Relaxed crystal structures

Al15BiSb8As8 (C2), relaxed in HSEsol:
{"group": "C2", "cell": {"a": 11.921, "b": 11.734, "c": 11.897, "beta": 91.66}, "sites": [["Bi", "2a", 0, 0.17, 0], ["Al", "2a", 0, 0.6352, 0], ["Al", "4c", 0.2556, 0.3648, 0.0002], ["Al", "2b", 0, 0.112, 0.5], ["Al", "2b", 0, 0.6178, 0.5], ["Al", "4c", 0.2491, 0.3882, 0.5], ["Al", "4c", 0.978, 0.3772, 0.2555], ["Al", "4c", 0.983, 0.8758, 0.2503], ["Al", "4c", 0.2605, 0.1274, 0.2512], ["Al", "4c", 0.2487, 0.6208, 0.2588], ["Sb", "4c", 0.1232, 0.9973, 0.1278], ["Sb", "4c", 0.1201, 0.4916, 0.1255], ["As", "4c", 0.8424, 0.2624, 0.1501], ["As", "4c", 0.8752, 0.7465, 0.1247], ["Sb", "4c", 0.1218, 0.2499, 0.3746], ["Sb", "4c", 0.1202, 0.7519, 0.3779], ["As", "4c", 0.8726, -0.0013, 0.3759], ["As", "4c", 0.873, 0.5044, 0.3791]]}

Al31BiSb16As16 (P2), no spin, relaxed in HSEsol:
{"group": "P2", "cell": {"a": 11.838, "b": 11.809, "c": 11.794, "beta": 90.55}, "sites": [["Bi", "1a", 0, 0.1516, 0], ["Al", "1c", 0.5, 0.6417, 0], ["Al", "1a", 0, 0.636, 0], ["Al", "1c", 0.5, 0.1373, 0], ["Al", "2e", 0.2559, 0.3663, -0.0025], ["Al", "2e", 0.7483, 0.8595, 0.0028], ["Al", "1b", 0, 0.112, 0.5], ["Al", "1d", 0.5, 0.6121, 0.5], ["Al", "1b", 0, 0.616, 0.5], ["Al", "1d", 0.5, 0.1119, 0.5], ["Al", "2e", 0.2497, 0.3881, 0.4983], ["Al", "2e", 0.7494, 0.8874, 0.5018], ["Al", "2e", 0.9831, 0.3786, 0.255], ["Al", "2e", 0.4858, 0.8749, 0.25], ["Al", "2e", 0.984, 0.8727, 0.252], ["Al", "2e", 0.4866, 0.3753, 0.2502], ["Al", "2e", 0.2631, 0.126, 0.2503], ["Al", "2e", 0.7614, 0.6251, 0.2515], ["Al", "2e", 0.2613, 0.6237, 0.2484], ["Al", "2e", 0.7545, 0.1237, 0.2587], ["Sb", "2e", 0.1313, 0.9879, 0.1324], ["Sb", "2e", 0.6212, 0.5035, 0.1258], ["Sb", "2e", 0.1237, 0.4959, 0.1244], ["Sb", "2e", 0.624, 0.9987, 0.1259], ["As", "2e", 0.8502, 0.2643, 0.1474], ["As", "2e", 0.374, 0.7493, 0.1252], ["As", "2e", 0.8748, 0.7472, 0.1255], ["As", "2e", 0.3752, 0.2495, 0.1243], ["Sb", "2e", 0.1235, 0.2495, 0.374], ["Sb", "2e", 0.6242, 0.7503, 0.3757], ["Sb", "2e", 0.1252, 0.7494, 0.3738], ["Sb", "2e", 0.6214, 0.251, 0.3795], ["As", "2e", 0.8738, 0.9986, 0.3767], ["As", "2e", 0.3745, 0.5001, 0.3743], ["As", "2e", 0.8739, 0.5032, 0.3791], ["As", "2e", 0.3751, 0.0002, 0.3748]]}

Al31Ge2Sb15As16 (P1), relaxed in HSEsol:
{"group": "P1", "cell": {"a": 11.755, "b": 11.754, "c": 11.711, "alpha": 89.97, "beta": 90, "gamma": 90}, "sites": [["Ge", "1a", 0.3846, 0.3747, 0.6254], ["Ge", "1a", -0.0002, -0.0003, 0.0002], ["Al", "1a", 0.1286, 0.1148, 0.1164], ["Al", "1a", 0.6398, 0.1247, 0.125], ["Al", "1a", 0.1377, 0.6267, 0.1249], ["Al", "1a", 0.6394, 0.626, 0.1247], ["Al", "1a", 0.3608, 0.3737, 0.1245], ["Al", "1a", 0.8624, 0.3737, 0.1252], ["Al", "1a", 0.3608, 0.875, 0.1252], ["Al", "1a", 0.8711, 0.8841, 0.1161], ["Al", "1a", 0.1237, 0.3576, 0.8762], ["Al", "1a", 0.6265, 0.3632, 0.8763], ["Al", "1a", 0.1153, 0.8709, 0.8844], ["Al", "1a", 0.6265, 0.8622, 0.8756], ["Al", "1a", 0.3715, 0.1373, 0.8757], ["Al", "1a", 0.8839, 0.1284, 0.8846], ["Al", "1a", 0.3764, 0.6397, 0.8769], ["Al", "1a", 0.8752, 0.6396, 0.8754], ["Al", "1a", 0.8882, 0.3739, 0.6261], ["Al", "1a", 0.3871, 0.8755, 0.626], ["Al", "1a", 0.8876, 0.8751, 0.6264], ["Al", "1a", 0.1114, 0.1237, 0.6287], ["Al", "1a", 0.6135, 0.1236, 0.6235], ["Al", "1a", 0.1106, 0.6266, 0.6237], ["Al", "1a", 0.6128, 0.6255, 0.6278], ["Al", "1a", 0.3766, 0.1104, 0.3731], ["Al", "1a", 0.8753, 0.1117, 0.3737], ["Al", "1a", 0.3726, 0.6125, 0.3745], ["Al", "1a", 0.8752, 0.6131, 0.3739], ["Al", "1a", 0.1232, 0.3898, 0.3733], ["Al", "1a", 0.6254, 0.3854, 0.3745], ["Al", "1a", 0.1244, 0.8876, 0.3738], ["Al", "1a", 0.6263, 0.888, 0.3738], ["Sb", "1a", 0.5003, 0.0005, -0.0002], ["Sb", "1a", 0.0007, 0.5002, -0.0005], ["Sb", "1a", 0.5, 0.4998, 0.0011], ["Sb", "1a", 0.2484, -0.0023, 0.7523], ["Sb", "1a", 0.751, 0.0018, 0.7524], ["Sb", "1a", 0.2488, 0.4999, 0.752], ["Sb", "1a", 0.7511, 0.5, 0.7507], ["Sb", "1a", 0.249, 0.2495, 0.4988], ["Sb", "1a", 0.751, 0.2496, 0.5], ["Sb", "1a", 0.2498, 0.7507, 0.5002], ["Sb", "1a", 0.7496, 0.7496, 0.5], ["Sb", "1a", 0.0022, 0.2478, 0.2486], ["Sb", "1a", 0.5, 0.2496, 0.2489], ["Sb", "1a", -0.0016, 0.7516, 0.248], ["Sb", "1a", 0.5003, 0.7494, 0.2502], ["As", "1a", 0.0005, 0.0002, 0.5001], ["As", "1a", 0.5001, -0.001, 0.4998], ["As", "1a", -0.0009, 0.5, 0.5002], ["As", "1a", 0.4992, 0.4995, 0.5014], ["As", "1a", 0.2481, 0.0012, 0.2492], ["As", "1a", 0.7519, -0.0014, 0.2485], ["As", "1a", 0.2497, 0.5001, 0.2491], ["As", "1a", 0.7498, 0.4997, 0.2504], ["As", "1a", 0.2479, 0.2475, 0.0022], ["As", "1a", 0.7517, 0.2482, -0.0014], ["As", "1a", 0.248, 0.7515, -0.0015], ["As", "1a", 0.7519, 0.7519, 0.0014], ["As", "1a", -0.0021, 0.2478, 0.7517], ["As", "1a", 0.4993, 0.25, 0.7492], ["As", "1a", 0.0017, 0.7513, 0.7518], ["As", "1a", 0.5, 0.7507, 0.7506]]}

Al31Sn2Sb15As16 (P1), relaxed in HSEsol:
{"group": "P1", "cell": {"a": 11.808, "b": 11.809, "c": 11.761, "alpha": 90.01, "beta": 90, "gamma": 90}, "sites": [["Sn", "1a", 0.385, 0.3747, 0.6252], ["Sn", "1a", -0.0002, -0.0004, 0.0003], ["Al", "1a", 0.1363, 0.121, 0.1224], ["Al", "1a", 0.6392, 0.1247, 0.1254], ["Al", "1a", 0.1375, 0.6265, 0.1247], ["Al", "1a", 0.6384, 0.6247, 0.1244], ["Al", "1a", 0.362, 0.3752, 0.1247], ["Al", "1a", 0.8624, 0.374, 0.1251], ["Al", "1a", 0.3612, 0.8749, 0.1251], ["Al", "1a", 0.8634, 0.878, 0.1223], ["Al", "1a", 0.1219, 0.3583, 0.878], ["Al", "1a", 0.6271, 0.3637, 0.8778], ["Al", "1a", 0.1215, 0.8636, 0.878], ["Al", "1a", 0.6263, 0.8621, 0.8756], ["Al", "1a", 0.3723, 0.1348, 0.878], ["Al", "1a", 0.8781, 0.1359, 0.8784], ["Al", "1a", 0.3779, 0.6403, 0.8779], ["Al", "1a", 0.875, 0.6389, 0.8752], ["Al", "1a", 0.888, 0.3753, 0.6245], ["Al", "1a", 0.3875, 0.8755, 0.6253], ["Al", "1a", 0.888, 0.875, 0.626], ["Al", "1a", 0.1095, 0.1222, 0.6284], ["Al", "1a", 0.6152, 0.1212, 0.6233], ["Al", "1a", 0.1091, 0.627, 0.6221], ["Al", "1a", 0.6151, 0.628, 0.6271], ["Al", "1a", 0.3779, 0.1091, 0.3729], ["Al", "1a", 0.8751, 0.1118, 0.3739], ["Al", "1a", 0.373, 0.6151, 0.372], ["Al", "1a", 0.8756, 0.6128, 0.3741], ["Al", "1a", 0.1214, 0.3904, 0.3717], ["Al", "1a", 0.6276, 0.3858, 0.3725], ["Al", "1a", 0.1244, 0.8875, 0.3739], ["Al", "1a", 0.6251, 0.8881, 0.375], ["Sb", "1a", 0.5008, -0.0007, 0.0011], ["Sb", "1a", -0.0004, 0.5004, 0.0005], ["Sb", "1a", 0.4999, 0.4997, 0.0006], ["Sb", "1a", 0.2497, -0.0018, 0.7505], ["Sb", "1a", 0.7511, 0.0004, 0.7513], ["Sb", "1a", 0.2424, 0.5059, 0.7579], ["Sb", "1a", 0.7505, 0.4999, 0.7502], ["Sb", "1a", 0.2423, 0.2437, 0.4923], ["Sb", "1a", 0.7506, 0.2497, 0.5], ["Sb", "1a", 0.2498, 0.7506, 0.5], ["Sb", "1a", 0.7509, 0.7508, 0.4993], ["Sb", "1a", 0.0009, 0.2489, 0.249], ["Sb", "1a", 0.4999, 0.25, 0.2493], ["Sb", "1a", -0.0013, 0.7503, 0.2493], ["Sb", "1a", 0.5009, 0.7505, 0.2489], ["As", "1a", -0.0004, -0.0006, 0.4997], ["As", "1a", 0.5001, -0.001, 0.5003], ["As", "1a", -0.001, 0.5, 0.4994], ["As", "1a", 0.5055, 0.5067, 0.4944], ["As", "1a", 0.2506, 0, 0.2508], ["As", "1a", 0.7493, -0.0008, 0.251], ["As", "1a", 0.2496, 0.5004, 0.2492], ["As", "1a", 0.7508, 0.5002, 0.2494], ["As", "1a", 0.2504, 0.2501, 0.0016], ["As", "1a", 0.7501, 0.25, 0], ["As", "1a", 0.2503, 0.75, -0.0006], ["As", "1a", 0.7496, 0.7492, 0.0008], ["As", "1a", -0.0017, 0.2506, 0.7492], ["As", "1a", 0.5055, 0.2427, 0.7557], ["As", "1a", 0.0005, 0.7494, 0.7495], ["As", "1a", 0.5002, 0.7509, 0.7501]]}

Al31Bi2Sb15As16 (P1), relaxed in HSEsol:
{"group": "P1", "cell": {"a": 11.85, "b": 11.818, "c": 11.802, "alpha": 90, "beta": 90.54, "gamma": 90}, "sites": [["Bi", "1a", -0.0002, 0.1514, 1], ["Bi", "1a", 0.6242, 0.7502, 0.3757], ["Al", "1a", 0.4999, 0.6417, 0], ["Al", "1a", 0.0004, 0.636, -0.0004], ["Al", "1a", 0.5, 0.1374, -0.0002], ["Al", "1a", 0.2558, 0.3662, 0.9975], ["Al", "1a", 0.7441, 0.366, 0.0023], ["Al", "1a", 0.7483, 0.8594, 0.0027], ["Al", "1a", 0.2512, 0.8595, 0.9968], ["Al", "1a", 0.0004, 0.1123, 0.5002], ["Al", "1a", 0.4978, 0.6095, 0.5022], ["Al", "1a", 0, 0.616, 0.5], ["Al", "1a", 0.4999, 0.1121, 0.5], ["Al", "1a", 0.2492, 0.3878, 0.4985], ["Al", "1a", 0.7502, 0.3879, 0.5017], ["Al", "1a", 0.7515, 0.8899, 0.504], ["Al", "1a", 0.2504, 0.8873, 0.4982], ["Al", "1a", 0.9835, 0.3781, 0.2549], ["Al", "1a", 0.0168, 0.3786, 0.7451], ["Al", "1a", 0.4832, 0.877, 0.2479], ["Al", "1a", 0.5142, 0.8748, 0.7501], ["Al", "1a", 0.9841, 0.8727, 0.2521], ["Al", "1a", 0.0161, 0.8727, 0.7482], ["Al", "1a", 0.4867, 0.3752, 0.2502], ["Al", "1a", 0.5132, 0.3749, 0.7503], ["Al", "1a", 0.2627, 0.1265, 0.2502], ["Al", "1a", 0.7368, 0.1264, 0.7502], ["Al", "1a", 0.7639, 0.6228, 0.2494], ["Al", "1a", 0.2384, 0.6251, 0.7487], ["Al", "1a", 0.2611, 0.6237, 0.2485], ["Al", "1a", 0.7386, 0.6237, 0.7517], ["Al", "1a", 0.7545, 0.1238, 0.2587], ["Al", "1a", 0.2455, 0.1237, 0.7415], ["Sb", "1a", 0.1314, 0.988, 0.1324], ["Sb", "1a", 0.8685, 0.9878, 0.8675], ["Sb", "1a", 0.6211, 0.5031, 0.1253], ["Sb", "1a", 0.3787, 0.5035, 0.8743], ["Sb", "1a", 0.1237, 0.4958, 0.1243], ["Sb", "1a", 0.8763, 0.4959, 0.8756], ["Sb", "1a", 0.624, 0.9992, 0.1255], ["Sb", "1a", 0.376, 0.9987, 0.8741], ["Sb", "1a", 0.1235, 0.2495, 0.3741], ["Sb", "1a", 0.8765, 0.2495, 0.6261], ["Sb", "1a", 0.3753, 0.7503, 0.6249], ["Sb", "1a", 0.1251, 0.7494, 0.3738], ["Sb", "1a", 0.8752, 0.7493, 0.6268], ["Sb", "1a", 0.6214, 0.251, 0.3795], ["Sb", "1a", 0.3784, 0.2511, 0.6207], ["As", "1a", 0.8502, 0.2643, 0.1473], ["As", "1a", 0.1496, 0.2642, 0.8528], ["As", "1a", 0.3731, 0.7492, 0.1245], ["As", "1a", 0.6259, 0.7492, 0.8749], ["As", "1a", 0.8756, 0.7473, 0.1248], ["As", "1a", 0.1252, 0.7472, 0.8743], ["As", "1a", 0.3752, 0.2495, 0.1243], ["As", "1a", 0.6248, 0.2495, 0.8759], ["As", "1a", 0.8745, 0.9994, 0.3766], ["As", "1a", 0.1262, 0.9986, 0.6235], ["As", "1a", 0.3736, 0.4993, 0.3742], ["As", "1a", 0.6256, 0.4992, 0.6265], ["As", "1a", 0.8747, 0.5023, 0.3792], ["As", "1a", 0.126, 0.5033, 0.6211], ["As", "1a", 0.3743, 0.001, 0.3749], ["As", "1a", 0.6247, 0.001, 0.626]]}

Al31Bi2Sb15As16 (P1), relaxed in HSEsol:
{"group": "P1", "cell": {"a": 8.357, "b": 16.739, "c": 11.803, "alpha": 90.39, "beta": 90.56, "gamma": 89.77}, "sites": [["Bi", "1a", 0.2929, 0.9866, 0.1295], ["Bi", "1a", 0.4991, 0.4995, 0.5002], ["Al", "1a", 0.763, 0.2438, 0.124], ["Al", "1a", 0.2647, 0.4916, 0.1251], ["Al", "1a", 0.76, 0.7442, 0.125], ["Al", "1a", 0.7458, 0.0069, 0.1249], ["Al", "1a", 0.2369, 0.258, 0.1214], ["Al", "1a", 0.7374, 0.5067, 0.125], ["Al", "1a", 0.2329, 0.7519, 0.1277], ["Al", "1a", 0.5, 0.1246, 0.8632], ["Al", "1a", 0.988, 0.3687, 0.8754], ["Al", "1a", 0.4835, 0.6194, 0.8784], ["Al", "1a", 0.9918, 0.8676, 0.8743], ["Al", "1a", 0.5225, 0.8811, 0.8694], ["Al", "1a", 0.0181, 0.1332, 0.8718], ["Al", "1a", 0.5135, 0.3825, 0.8748], ["Al", "1a", 0.0117, 0.6311, 0.8782], ["Al", "1a", 0.7618, 0.993, 0.6244], ["Al", "1a", 0.2647, 0.2444, 0.6233], ["Al", "1a", 0.7665, 0.4933, 0.6279], ["Al", "1a", 0.2617, 0.7426, 0.6264], ["Al", "1a", 0.2367, 0.0061, 0.6242], ["Al", "1a", 0.7431, 0.2597, 0.6212], ["Al", "1a", 0.2331, 0.5067, 0.6276], ["Al", "1a", 0.7371, 0.751, 0.6299], ["Al", "1a", 0.4792, 0.864, 0.3805], ["Al", "1a", 0.9801, 0.1184, 0.3774], ["Al", "1a", 0.4886, 0.3658, 0.3722], ["Al", "1a", 0.9877, 0.6176, 0.3747], ["Al", "1a", 0.5119, 0.1309, 0.3763], ["Al", "1a", 0.015, 0.3819, 0.373], ["Al", "1a", 0.5135, 0.6326, 0.3735], ["Al", "1a", -0.0057, 0.8763, 0.3845], ["Sb", "1a", 1.0003, 0.0017, 0.9957], ["Sb", "1a", 0.5003, 0.251, -0.0019], ["Sb", "1a", 0.0003, 0.4997, 0.0013], ["Sb", "1a", 0.4953, 0.7529, 0.0011], ["Sb", "1a", 0.2532, 0.8755, 0.7497], ["Sb", "1a", 0.7599, 0.1284, 0.741], ["Sb", "1a", 0.2492, 0.3751, 0.7503], ["Sb", "1a", 0.7466, 0.6227, 0.7564], ["Sb", "1a", 0.4972, -0.0011, 0.4988], ["Sb", "1a", 0.0025, 0.2519, 0.4973], ["Sb", "1a", -0.0061, 0.7454, 0.5059], ["Sb", "1a", 0.2423, 0.1346, 0.2577], ["Sb", "1a", 0.7507, 0.3752, 0.2487], ["Sb", "1a", 0.2497, 0.6216, 0.2499], ["Sb", "1a", 0.7378, 0.8754, 0.2506], ["As", "1a", -0.003, -0.0006, 0.5002], ["As", "1a", 0.5023, 0.2499, 0.4999], ["As", "1a", -0.0012, 0.4997, 0.4999], ["As", "1a", 0.5009, 0.7475, 0.5049], ["As", "1a", 0.2304, 0.855, 0.2731], ["As", "1a", 0.7462, 0.1256, 0.2492], ["As", "1a", 0.2507, 0.3745, 0.2484], ["As", "1a", 0.7499, 0.6258, 0.2492], ["As", "1a", 0.5464, 0.006, 0.9732], ["As", "1a", -0.0015, 0.25, -0.0013], ["As", "1a", 0.4992, 0.5005, 0.0006], ["As", "1a", -0.0028, 0.7507, 0.0012], ["As", "1a", 0.2535, 0.126, 0.747], ["As", "1a", 0.7505, 0.3753, 0.751], ["As", "1a", 0.2465, 0.6254, 0.7526], ["As", "1a", 0.7566, 0.8728, 0.7463]]}

Al31BiSb16As16 (C2), no spin, relaxed in HSEsol:
{"group": "C2", "cell": {"a": 11.85, "b": 11.767, "c": 23.612, "beta": 90.8}, "sites": [["Bi", "2a", 0, 0.1682, 0], ["Al", "2a", 0, 0.6348, 0], ["Al", "4c", 0.2557, 0.3642, 0], ["Sb", "4c", 0.1217, 0.9962, 0.0649], ["Sb", "4c", 0.1187, 0.4915, 0.0631], ["As", "4c", 0.8397, 0.262, 0.0761], ["As", "4c", 0.8738, 0.7462, 0.0626], ["Al", "4c", 0.9752, 0.3768, 0.1285], ["Al", "4c", 0.9796, 0.8742, 0.1266], ["Al", "4c", 0.2583, 0.1267, 0.1262], ["Al", "4c", 0.2436, 0.621, 0.1311], ["Sb", "4c", 0.1184, 0.2499, 0.1879], ["Sb", "4c", 0.112, 0.7499, 0.1926], ["As", "4c", 0.8681, 0.9989, 0.189], ["As", "4c", 0.8689, 0.5041, 0.1909], ["Al", "4c", 0.9951, 0.112, 0.2508], ["Al", "4c", 0.9901, 0.615, 0.2553], ["Al", "4c", 0.2438, 0.3876, 0.2513], ["Al", "4c", 0.7446, 0.3884, 0.2512], ["Sb", "4c", 0.8715, 0.2501, 0.313], ["Sb", "4c", 0.8669, 0.7522, 0.3162], ["As", "4c", 0.1206, -0.0001, 0.3135], ["As", "4c", 0.1207, 0.5004, 0.3137], ["Al", "4c", 0.01, 0.3755, 0.3756], ["Al", "4c", 0.0097, 0.8764, 0.3763], ["Al", "4c", 0.7348, 0.1256, 0.3756], ["Al", "4c", 0.7321, 0.6249, 0.3767], ["Sb", "4c", 0.8736, 0.0013, 0.4383], ["Sb", "4c", 0.8734, 0.5001, 0.4378], ["As", "4c", 0.1228, 0.2509, 0.4382], ["As", "4c", 0.1236, 0.7503, 0.4378], ["Al", "2b", 0, 0.1393, 0.5], ["Al", "2b", 0, 0.6381, 0.5], ["Al", "4c", 0.2501, 0.3627, 0.5]]}

Al31Bi2Sb15As16 (P1), relaxed in HSEsol:
{"group": "P1", "cell": {"a": 8.358, "b": 8.352, "c": 23.638, "alpha": 90.58, "beta": 90.56, "gamma": 89.59}, "sites": [["Bi", "1a", 0.8333, 0.1691, 0.0003], ["Bi", "1a", 0.3734, 0.3735, 0.4378], ["Al", "1a", 0.3651, 0.6347, -0.0001], ["Al", "1a", 0.8912, 0.6201, -0.0001], ["Al", "1a", 0.3808, 0.1086, -0.0001], ["Al", "1a", 0.5985, 0.3515, 0.1283], ["Al", "1a", 0.6476, 0.4017, 0.8716], ["Al", "1a", 0.1062, 0.8534, 0.1262], ["Al", "1a", 0.1459, 0.8949, 0.8736], ["Al", "1a", 0.1317, 0.3848, 0.1262], ["Al", "1a", 0.615, 0.869, 0.8739], ["Al", "1a", 0.6221, 0.8641, 0.1307], ["Al", "1a", 0.1354, 0.3777, 0.869], ["Al", "1a", 0.8828, 0.1059, 0.25], ["Al", "1a", 0.8928, 0.1176, 0.7497], ["Al", "1a", 0.3756, 0.6048, 0.2551], ["Al", "1a", 0.3951, 0.6255, 0.745], ["Al", "1a", 0.8566, 0.6323, 0.2505], ["Al", "1a", 0.3685, 0.1442, 0.7488], ["Al", "1a", 0.3562, 0.1328, 0.2511], ["Al", "1a", 0.8671, 0.6434, 0.7493], ["Al", "1a", 0.6386, 0.3858, 0.3744], ["Al", "1a", 0.6146, 0.3656, 0.6246], ["Al", "1a", 0.133, 0.8858, 0.3762], ["Al", "1a", 0.1129, 0.8672, 0.6245], ["Al", "1a", 0.6095, 0.8605, 0.3755], ["Al", "1a", 0.1396, 0.3912, 0.6247], ["Al", "1a", 0.1032, 0.3564, 0.3755], ["Al", "1a", 0.6441, 0.8927, 0.6241], ["Al", "1a", 0.8608, 0.1391, 0.5001], ["Al", "1a", 0.3615, 0.6422, 0.5013], ["Al", "1a", 0.8873, 0.6131, 0.5001], ["Al", "1a", 0.3878, 0.1087, 0.5013], ["Sb", "1a", 0.1269, 0.1176, 0.0648], ["Sb", "1a", 0.8819, 0.8754, 0.9353], ["Sb", "1a", 0.6268, 0.6096, 0.0628], ["Sb", "1a", 0.3895, 0.3728, 0.9369], ["Sb", "1a", 0.8685, 0.3681, 0.1877], ["Sb", "1a", 0.6314, 0.1318, 0.8122], ["Sb", "1a", 0.3623, 0.8616, 0.1924], ["Sb", "1a", 0.1384, 0.6381, 0.8076], ["Sb", "1a", 0.6221, 0.1209, 0.3125], ["Sb", "1a", 0.8784, 0.3787, 0.6871], ["Sb", "1a", 0.1143, 0.6194, 0.3156], ["Sb", "1a", 0.3809, 0.8856, 0.684], ["Sb", "1a", 0.8724, 0.8748, 0.4383], ["Sb", "1a", 0.1247, 0.1273, 0.5622], ["Sb", "1a", 0.627, 0.6274, 0.5627], ["As", "1a", 0.5789, 0.1012, 0.0756], ["As", "1a", 0.898, 0.4226, 0.9238], ["As", "1a", 0.1276, 0.6195, 0.0624], ["As", "1a", 0.3798, 0.8723, 0.9373], ["As", "1a", 0.8692, 0.8667, 0.188], ["As", "1a", 0.1332, 0.1312, 0.8112], ["As", "1a", 0.365, 0.3728, 0.1907], ["As", "1a", 0.6269, 0.6354, 0.8094], ["As", "1a", 0.1197, 0.1192, 0.3129], ["As", "1a", 0.8795, 0.8794, 0.6874], ["As", "1a", 0.6214, 0.6221, 0.3131], ["As", "1a", 0.3789, 0.3802, 0.6865], ["As", "1a", 0.8719, 0.3737, 0.4383], ["As", "1a", 0.6274, 0.1273, 0.5624], ["As", "1a", 0.3733, 0.8739, 0.4377], ["As", "1a", 0.125, 0.6277, 0.5628]]}

Al31Bi2Sb15As16 (C2), relaxed in HSEsol:
{"group": "C2", "cell": {"a": 11.874, "b": 11.734, "c": 23.664, "beta": 91.05}, "sites": [["Sb", "2a", 0, 0.171, 0], ["Al", "2a", 0, 0.6266, 0], ["Al", "4c", 0.2527, 0.3538, 0.0017], ["Bi", "4c", 0.1191, 0.9922, 0.0627], ["Sb", "4c", 0.1154, 0.4816, 0.0637], ["As", "4c", 0.8373, 0.2491, 0.0755], ["As", "4c", 0.8738, 0.7373, 0.0632], ["Al", "4c", 0.9709, 0.3669, 0.1282], ["Al", "4c", 0.9749, 0.8679, 0.1272], ["Al", "4c", 0.2585, 0.1215, 0.1277], ["Al", "4c", 0.2385, 0.613, 0.1319], ["Sb", "4c", 0.1162, 0.2428, 0.1884], ["Sb", "4c", 0.1087, 0.7435, 0.1929], ["As", "4c", 0.8644, 0.9922, 0.1898], ["As", "4c", 0.8672, 0.4952, 0.1912], ["Al", "4c", 0.9933, 0.1047, 0.2511], ["Al", "4c", 0.988, 0.6074, 0.2555], ["Al", "4c", 0.2412, 0.3806, 0.252], ["Al", "4c", 0.7425, 0.3809, 0.2517], ["Sb", "4c", 0.8701, 0.2426, 0.3133], ["Sb", "4c", 0.8651, 0.7445, 0.3163], ["As", "4c", 0.119, -0.0076, 0.3138], ["As", "4c", 0.1191, 0.4935, 0.3142], ["Al", "4c", 0.0088, 0.3683, 0.3759], ["Al", "4c", 0.0085, 0.8688, 0.3764], ["Al", "4c", 0.7339, 0.1185, 0.3759], ["Al", "4c", 0.7309, 0.6175, 0.3769], ["Sb", "4c", 0.8732, -0.0062, 0.4383], ["Sb", "4c", 0.8727, 0.4928, 0.438], ["As", "4c", 0.1222, 0.2436, 0.4383], ["As", "4c", 0.1231, 0.743, 0.4379], ["Al", "2b", 0, 0.1319, 0.5], ["Al", "2b", 0, 0.6308, 0.5], ["Al", "4c", 0.2501, 0.3553, 0.5]]}
